Relaxed crystal structures

Tl2CdSnS4 (I-42m), relaxed in r2SCAN:
{"group": "I-42m", "cell": {"a": 7.888, "c": 6.737}, "sites": [["Tl", "4c", 0, 0.5, 0], ["Cd", "2b", 0, 0, 0.5], ["Sn", "2a", 0, 0, 0], ["S", "8i", 0.1661, 0.1661, 0.2308]]}

TlCuCd2Sb2S6 (I-42m), relaxed in r2SCAN:
{"group": "I-42m", "cell": {"a": 10.213, "c": 11.648}, "sites": [["Tl", "4e", 0, 0, 0.3488], ["Cu", "4d", 0, 0.5, 0.25], ["Cd", "8f", 0.289, 0, 0], ["Sb", "8i", 0.2674, 0.2674, 0.249], ["S", "16j", 0.0892, 0.3422, 0.3719], ["S", "8i", 0.1247, 0.1247, 0.1322]]}

Ag3Cu3Cd3Sb4S12 (R3), relaxed in r2SCAN:
{"group": "R3", "cell": {"a": 14.411, "c": 9.769}, "sites": [["Cu", "9b", 0.0735, 0.2988, 0.245], ["Ag", "9b", 0.3049, 0.2169, 0.2601], ["Cd", "9b", 0.1545, 0.6066, 0.2584], ["Sb", "3a", 0, 0, 0.2274], ["Sb", "9b", 0.9574, 0.1264, 0.9322], ["S", "9b", 0.0608, 0.3104, 0.0125], ["S", "9b", 0.301, 0.2253, 0.9964], ["S", "9b", 0.1566, 0.6063, -0.0009], ["S", "9b", 0.5309, 0.1317, 0.0077]]}

Ag6Cd3Sb4Se9S3 (R3), relaxed in r2SCAN:
{"group": "R3", "cell": {"a": 15.17, "c": 10.35}, "sites": [["Ag", "9b", 0.0959, 0.3013, 0.2453], ["Ag", "9b", 0.3128, 0.214, 0.25], ["Cd", "9b", 0.1585, 0.6036, 0.2785], ["Sb", "3a", 0, 0, 0.2473], ["Sb", "9b", 0.95, 0.1164, 0.9362], ["Se", "9b", 0.0534, 0.3024, -0.0001], ["Se", "9b", 0.3051, 0.2327, 0.9958], ["Se", "9b", 0.1656, 0.6307, 0.0238], ["S", "9b", 0.5433, 0.145, 0.0264]]}

Ag6Cd3Sb4Se9S3 (R3), relaxed in r2SCANh:
{"group": "R3", "cell": {"a": 15.178, "c": 10.36}, "sites": [["Ag", "9b", 0.0935, 0.3011, 0.2453], ["Ag", "9b", 0.3113, 0.2148, 0.2488], ["Cd", "9b", 0.1587, 0.6039, 0.2776], ["Sb", "3a", 0, 0, 0.2473], ["Sb", "9b", 0.9492, 0.1158, 0.934], ["Se", "9b", 0.054, 0.3005, -0.0019], ["Se", "9b", 0.3054, 0.2321, 0.9937], ["Se", "9b", 0.1662, 0.6297, 0.0231], ["S", "9b", 0.5433, 0.1453, 0.0259]]}

Ag6Cd3As4Se9S3 (R3), relaxed in r2SCAN:
{"group": "R3", "cell": {"a": 14.898, "c": 10.161}, "sites": [["Ag", "9b", 0.093, 0.295, 0.245], ["Ag", "9b", 0.3109, 0.2072, 0.2506], ["Cd", "9b", 0.155, 0.5988, 0.2864], ["As", "3a", 0, 0, 0.2586], ["As", "9b", 0.946, 0.1146, 0.9308], ["Se", "9b", 0.0416, 0.2904, 0.9972], ["Se", "9b", 0.2971, 0.2276, 0.993], ["Se", "9b", 0.1741, 0.6351, 0.0271], ["S", "9b", 0.5441, 0.141, 0.0358]]}

Cs2Cd3Se3S (C2), no spin, relaxed in r2SCAN:
{"group": "I2", "cell": {"a": 6.417, "b": 12.278, "c": 14.751, "beta": 89.87}, "sites": [["Cs", "4c", 0.264, 0.122, 0.7509], ["Cs", "4c", 0.2681, 0.8816, 0.251], ["Cd", "2a", 0, 0.0073, 0], ["Cd", "2a", 0, 0.2794, 0], ["Cd", "2a", 0, 0.7247, 0], ["Cd", "2b", 0.5, 0.5001, 0], ["Cd", "2b", 0.5, 0.2156, 0], ["Cd", "2b", 0.5, 0.7823, 0], ["S", "4c", 0.216, 0.1379, 0.099], ["Se", "4c", 0.2191, 0.8715, 0.8941], ["Se", "4c", 0.2831, 0.3662, 0.8935], ["Se", "4c", 0.2803, 0.6353, 0.1061]]}

Cs2Hg2CdTe3S (C2/m), relaxed in r2SCAN:
{"group": "C2/m", "cell": {"a": 17.056, "b": 12.864, "c": 6.724, "beta": 112.39}, "sites": [["Cs", "4e", 0.25, 0.25, 0], ["Cs", "4i", 0.2526, 0, 0.4696], ["Hg", "2a", 0, 0, 0], ["Hg", "2d", 0, 0.5, 0.5], ["Hg", "4g", 0, 0.3316, 0], ["Cd", "4h", 0, 0.1369, 0.5], ["Te", "4i", 0.3914, 0, 0.0975], ["Te", "8j", 0.1145, 0.2446, 0.3709], ["S", "4i", 0.0881, 0, 0.8011]]}

Cs4Hg3Cd3Te6S2 (C2), no spin, relaxed in r2SCAN:
{"group": "I2", "cell": {"a": 6.719, "b": 12.943, "c": 15.59, "beta": 89.19}, "sites": [["Cs", "4c", 0.2652, 0.122, 0.7394], ["Cs", "4c", 0.2658, 0.8735, 0.2559], ["Cd", "2a", 0, 1.0125, 0], ["Cd", "2a", 0, 0.2775, 0], ["Cd", "2a", 0, 0.7297, 0], ["Hg", "2b", 0.5, 0.4766, 0], ["Hg", "2b", 0.5, 0.1525, 0], ["Hg", "2b", 0.5, 0.7811, 0], ["S", "4c", 0.2135, 0.1387, 0.0906], ["Te", "4c", 0.2255, 0.8804, 0.8916], ["Te", "4c", 0.2682, 0.3633, 0.8846], ["Te", "4c", 0.2753, 0.6295, 0.1053]]}

Cs4Hg3Cd3Te6S2 (C2), relaxed in r2SCAN:
{"group": "I2", "cell": {"a": 6.718, "b": 12.944, "c": 15.592, "beta": 89.2}, "sites": [["Cs", "4c", 0.2652, 0.122, 0.7393], ["Cs", "4c", 0.2655, 0.8734, 0.2557], ["Cd", "2a", 0, 0.0124, 0], ["Cd", "2a", 0, 0.2775, 0], ["Cd", "2a", 0, 0.7298, 0], ["Hg", "2b", 0.5, 0.4762, 0], ["Hg", "2b", 0.5, 0.1521, 0], ["Hg", "2b", 0.5, 0.7807, 0], ["S", "4c", 0.2135, 0.1387, 0.0906], ["Te", "4c", 0.2257, 0.8804, 0.8917], ["Te", "4c", 0.2679, 0.3634, 0.8845], ["Te", "4c", 0.2752, 0.6292, 0.1053]]}

Cs2HgCd2Te3S (C2), no spin, relaxed in r2SCAN:
{"group": "I2", "cell": {"a": 6.71, "b": 13.063, "c": 15.447, "beta": 88.66}, "sites": [["Cs", "4c", 0.2522, 0.122, 0.7466], ["Cs", "4c", 0.2775, 0.8747, 0.2589], ["Cd", "2a", 0, 0.0164, 0], ["Cd", "2a", 0, 0.2677, 0], ["Cd", "2a", 0, 0.7302, 0], ["Hg", "2b", 0.5, 0.4986, 0], ["Cd", "2b", 0.5, 0.2087, 0], ["Hg", "2b", 0.5, 0.7947, 0], ["S", "4c", 0.2126, 0.1385, 0.0915], ["Te", "4c", 0.2203, 0.8779, 0.8899], ["Te", "4c", 0.2845, 0.3623, 0.8911], ["Te", "4c", 0.2715, 0.6347, 0.1087]]}

Cs2HgCd2Te3S (C2), no spin, relaxed in r2SCAN:
{"group": "I2", "cell": {"a": 6.707, "b": 12.921, "c": 15.625, "beta": 89.79}, "sites": [["Cs", "4c", 0.2712, 0.122, 0.7411], ["Cs", "4c", 0.261, 0.8741, 0.2564], ["Cd", "2a", 0, 0.0114, 0], ["Cd", "2a", 0, 0.2776, 0], ["Cd", "2a", 0, 0.7315, 0], ["Hg", "2b", 0.5, 0.476, 0], ["Hg", "2b", 0.5, 0.1514, 0], ["Cd", "2b", 0.5, 0.7735, 0], ["S", "4c", 0.2154, 0.1387, 0.0905], ["Te", "4c", 0.2283, 0.8802, 0.8928], ["Te", "4c", 0.2646, 0.3644, 0.8846], ["Te", "4c", 0.2763, 0.6298, 0.1058]]}

Cs2HgCd2Te3S (C2), relaxed in r2SCAN:
{"group": "I2", "cell": {"a": 6.707, "b": 12.922, "c": 15.625, "beta": 89.8}, "sites": [["Cs", "4c", 0.2712, 0.122, 0.7411], ["Cs", "4c", 0.261, 0.8741, 0.2564], ["Cd", "2a", 0, 0.0114, 0], ["Cd", "2a", 0, 0.2776, 0], ["Cd", "2a", 0, 0.7315, 0], ["Hg", "2b", 0.5, 0.476, 0], ["Hg", "2b", 0.5, 0.1514, 0], ["Cd", "2b", 0.5, 0.7735, 0], ["S", "4c", 0.2154, 0.1387, 0.0905], ["Te", "4c", 0.2283, 0.8802, 0.8929], ["Te", "4c", 0.2646, 0.3644, 0.8846], ["Te", "4c", 0.2763, 0.6298, 0.1058]]}

Ag6Cd3Sb4Se9S3 (R3), relaxed in r2SCAN:
{"group": "R3", "cell": {"a": 14.824, "c": 9.757}, "sites": [["Ag", "9b", 0.0458, 0.2871, 0.5039], ["Ag", "9b", 0.2944, 0.2075, 0.5], ["Cd", "9b", 0.1336, 0.6115, 0.4618], ["Sb", "3a", 0, 0, 0.5213], ["Sb", "9b", 0.5657, 0.1557, 0.4858], ["Se", "9b", 0.0919, 0.33, -0.0494], ["Se", "9b", 0.2964, 0.2065, -0.0419], ["Se", "9b", 0.1294, 0.6191, -0.0145], ["S", "9b", 0.5514, 0.18, 0.0002]]}

Ag6Cd3Sb4Se9S3 (P1), relaxed in r2SCAN:
{"group": "P1", "cell": {"a": 9.355, "b": 9.404, "c": 9.429, "alpha": 107.68, "beta": 107.12, "gamma": 107.22}, "sites": [["Ag", "1a", 0, 0, 0], ["Ag", "1a", 0.0321, 0.6908, 0.1991], ["Ag", "1a", 0.3004, 0.6905, 0.8942], ["Ag", "1a", 0.3519, 0.4585, 0.0702], ["Ag", "1a", 0.5308, 0.5061, 0.8479], ["Ag", "1a", 0.6749, 0.1965, 0.0801], ["Cd", "1a", 0.4508, 0.1586, 0.3841], ["Cd", "1a", 0.5312, 0.8385, 0.5876], ["Cd", "1a", 0.8511, 0.6094, 0.5345], ["Sb", "1a", 0.1442, 0.3601, 0.4578], ["Sb", "1a", 0.1986, 0.0754, 0.6876], ["Sb", "1a", 0.7809, 0.9377, 0.3158], ["Sb", "1a", 0.9177, 0.2935, 0.7344], ["Se", "1a", 0.1123, 0.8563, 0.7941], ["Se", "1a", 0.2531, 0.2731, 0.2394], ["Se", "1a", 0.2961, 0.9311, 0.469], ["Se", "1a", 0.5242, 0.9736, 0.1629], ["Se", "1a", 0.6198, 0.6863, 0.361], ["Se", "1a", 0.7012, 0.4128, 0.6516], ["Se", "1a", 0.7791, 0.0971, 0.8456], ["Se", "1a", 0.8086, 0.777, 0.0621], ["Se", "1a", 0.942, 0.4619, 0.311], ["S", "1a", 0.115, 0.5314, 0.9891], ["S", "1a", 0.3861, 0.6147, 0.6651], ["S", "1a", 0.4552, 0.2723, 0.9218]]}
